Relaxed structures: Cmcm BaZnOS(010) on Fm-3m PbSe(100)

3 cells of BaZnOS(010) on 4 of PbSe(100), with [001] along [001]; the film is strained by +4.2% and +0.8% in the plane and −2.2% along its normal. The learned potential PET-MAD placed the film on the substrate, for up to three pairs of terminations. DFT then relaxed up to 6 Å on each side of the interface, with the rest of the substrate held and the rest of the film rigid, and the same atoms of each slab alone.

The interface (18 Ba, 18 O, 32 Pb, 18 S, 32 Se and 18 Zn atoms), relaxed in r2SCAN+rVV10:
136
Lattice="4.3452 4.3452 0 -8.6904 8.6904 0 0 0 56" pbc="T T F"
Pb 2.167 2.171 7.346
Se -0.003 4.338 7.326
Pb -2.178 6.516 7.346
Pb 2.167 6.516 7.346
Se -4.348 8.683 7.326
Se -0.003 8.683 7.326
Pb -2.178 10.861 7.346
Se -4.348 13.028 7.326
Se 2.168 2.169 10.231
Pb -0.004 4.345 10.224
Pb 4.342 4.345 10.224
Se -2.177 6.514 10.231
Se 2.168 6.514 10.231
Pb -4.349 8.69 10.224
Pb -0.003 8.69 10.224
Se -2.177 10.859 10.231
Se 0 0 13.433
Pb -2.173 2.173 13.433
Pb 2.173 2.173 13.433
Se -4.345 4.345 13.433
Se 0 4.345 13.433
Pb -6.518 6.518 13.433
Pb -2.173 6.518 13.433
Se -4.345 8.69 13.433
Pb 0 0 16.505
Se -2.173 2.173 16.505
Se 2.173 2.173 16.505
Pb -4.345 4.345 16.505
Pb 0 4.345 16.505
Se -6.518 6.518 16.505
Se -2.173 6.518 16.505
Pb -4.345 8.69 16.505
Se 0 0 19.578
Pb -2.173 2.173 19.578
Pb 2.173 2.173 19.578
Se -4.345 4.345 19.578
Se 0 4.345 19.578
Pb -6.518 6.518 19.578
Pb -2.173 6.518 19.578
Se -4.345 8.69 19.578
Pb 0 0 22.65
Se -2.173 2.173 22.65
Se 2.173 2.173 22.65
Pb -4.345 4.345 22.65
Pb 0 4.345 22.65
Se -6.518 6.518 22.65
Se -2.173 6.518 22.65
Pb -4.345 8.69 22.65
Se -4.373 12.994 25.677
Pb 2.115 2.122 25.808
Pb -2.11 2.211 25.783
Se 0.05 4.389 25.805
Pb -2.212 6.47 25.842
Pb -6.482 6.574 25.776
Se -4.29 8.734 25.807
Se -0.048 8.631 25.852
Se -2.059 2.223 28.694
Pb 4.247 4.265 28.673
Pb 0.155 4.542 28.742
Se -6.449 6.6 28.693
Pb -4.183 8.848 28.722
Pb -0.128 8.611 28.754
Se -2.26 6.414 28.863
Se -6.683 10.68 28.863
S 0.47 6.177 31.55
S -2.377 9.076 31.533
S -5.016 12.259 31.576
Ba -1.685 4.041 32.501
Ba -4.518 6.914 32.487
Ba -7.219 10.049 32.45
Zn 2.061 4.879 32.586
Zn -0.939 7.649 32.609
Zn -3.688 10.651 32.58
O -1.248 1.701 33.798
O 1.022 3.687 33.804
O -4.129 4.447 33.788
O -2.032 6.567 33.834
O -6.873 7.347 33.791
O -4.876 9.603 33.798
Zn -5.899 8.476 35.049
Zn -0.109 2.671 35.053
Zn -3.077 5.51 35.088
Ba 0.567 6.249 35.132
Ba -2.327 9.155 35.131
Ba -5.164 12.105 35.118
S -1.59 4.088 36.225
S -4.492 6.995 36.229
S -7.361 9.907 36.211
S 2.037 4.825 37.665
S -0.86 7.722 37.665
S -3.757 10.619 37.665
Ba -0.134 2.654 38.738
Ba -3.031 5.551 38.738
Ba -5.928 8.448 38.738
Zn 0.59 6.276 38.838
Zn -2.307 9.172 38.838
Zn -5.204 12.069 38.838
O -2.669 3.018 40.073
O -0.493 5.185 40.076
O -5.566 5.914 40.073
O -3.389 8.082 40.076
O -8.462 8.811 40.073
O -6.286 10.978 40.076
Zn -1.583 4.102 41.309
Zn -4.479 6.999 41.309
Zn -7.376 9.896 41.309
Ba 2.039 4.825 41.408
Ba -0.858 7.722 41.408
Ba -3.754 10.618 41.408
S -0.136 2.653 42.483
S -3.032 5.55 42.483
S -5.929 8.447 42.483
S 0.589 6.274 43.94
S -2.308 9.171 43.94
S -5.205 12.067 43.94
Ba -1.583 4.104 45.046
Ba -4.48 7.001 45.046
Ba -7.377 9.897 45.046
Zn 2.035 4.824 45.074
Zn -0.862 7.721 45.074
Zn -3.759 10.618 45.074
O 0.967 3.756 46.336
O -1.93 6.652 46.336
O -4.826 9.549 46.336
O -1.255 1.534 46.355
O -4.152 4.431 46.355
O -7.049 7.328 46.355
Zn -0.14 2.652 47.602
Zn -3.037 5.549 47.602
Ba 0.592 6.27 47.575
Zn -5.934 8.446 47.602
Ba -2.305 9.167 47.575
Ba -5.202 12.064 47.575
S -1.586 4.102 48.691
S -4.483 6.999 48.691
S -7.38 9.896 48.691

The strained slab of Cmcm BaZnOS(010) alone (18 Ba, 18 O, 18 S and 18 Zn atoms), relaxed in r2SCAN+rVV10:
72
Lattice="4.3452 4.3452 0 -8.6904 8.6904 0 0 0 30.24" pbc="T T F"
S 0.59 6.276 6.509
S -2.306 9.173 6.509
S -5.203 12.07 6.509
Ba -1.581 4.103 7.617
Zn 2.039 4.828 7.586
Ba -4.478 7 7.617
Zn -0.858 7.725 7.586
Ba -7.375 9.896 7.617
Zn -3.755 10.622 7.586
O -1.193 1.596 8.848
O 0.925 3.714 8.847
O -4.09 4.493 8.848
O -1.972 6.611 8.847
O -6.986 7.389 8.848
O -4.868 9.508 8.847
Zn -0.133 2.655 10.125
Zn -3.03 5.552 10.125
Ba 0.591 6.277 10.148
Zn -5.927 8.449 10.125
Ba -2.306 9.173 10.148
Ba -5.203 12.07 10.148
S -1.582 4.103 11.264
S -4.479 7 11.264
S -7.375 9.897 11.264
S 2.038 4.827 12.703
S -0.859 7.724 12.703
S -3.755 10.62 12.703
Ba -0.133 2.656 13.776
Ba -3.03 5.552 13.776
Ba -5.927 8.449 13.776
Zn 0.591 6.277 13.876
Zn -2.306 9.174 13.876
Zn -5.203 12.071 13.876
O -2.668 3.019 15.111
O -0.491 5.186 15.114
O -5.565 5.916 15.111
O -3.388 8.083 15.114
O -8.461 8.813 15.111
O -6.285 10.98 15.114
Zn -1.582 4.104 16.347
Zn -4.478 7.001 16.347
Zn -7.375 9.898 16.347
Ba 2.04 4.826 16.446
Ba -0.856 7.723 16.446
Ba -3.753 10.62 16.446
S -0.134 2.655 17.521
S -3.031 5.551 17.521
S -5.928 8.448 17.521
S 0.59 6.275 18.978
S -2.307 9.172 18.978
S -5.204 12.069 18.978
Ba -1.582 4.105 20.084
Zn 2.036 4.826 20.112
Ba -4.479 7.002 20.084
Zn -0.861 7.722 20.112
Ba -7.376 9.899 20.084
Zn -3.758 10.619 20.112
O -1.254 1.536 21.393
O 0.968 3.757 21.374
O -4.151 4.433 21.393
O -1.928 6.654 21.374
O -7.048 7.329 21.393
O -4.825 9.551 21.374
Zn -0.139 2.654 22.64
Zn -3.036 5.551 22.64
Ba 0.593 6.272 22.613
Zn -5.933 8.447 22.64
Ba -2.304 9.168 22.613
Ba -5.201 12.065 22.613
S -1.585 4.104 23.729
S -4.482 7 23.729
S -7.379 9.897 23.729
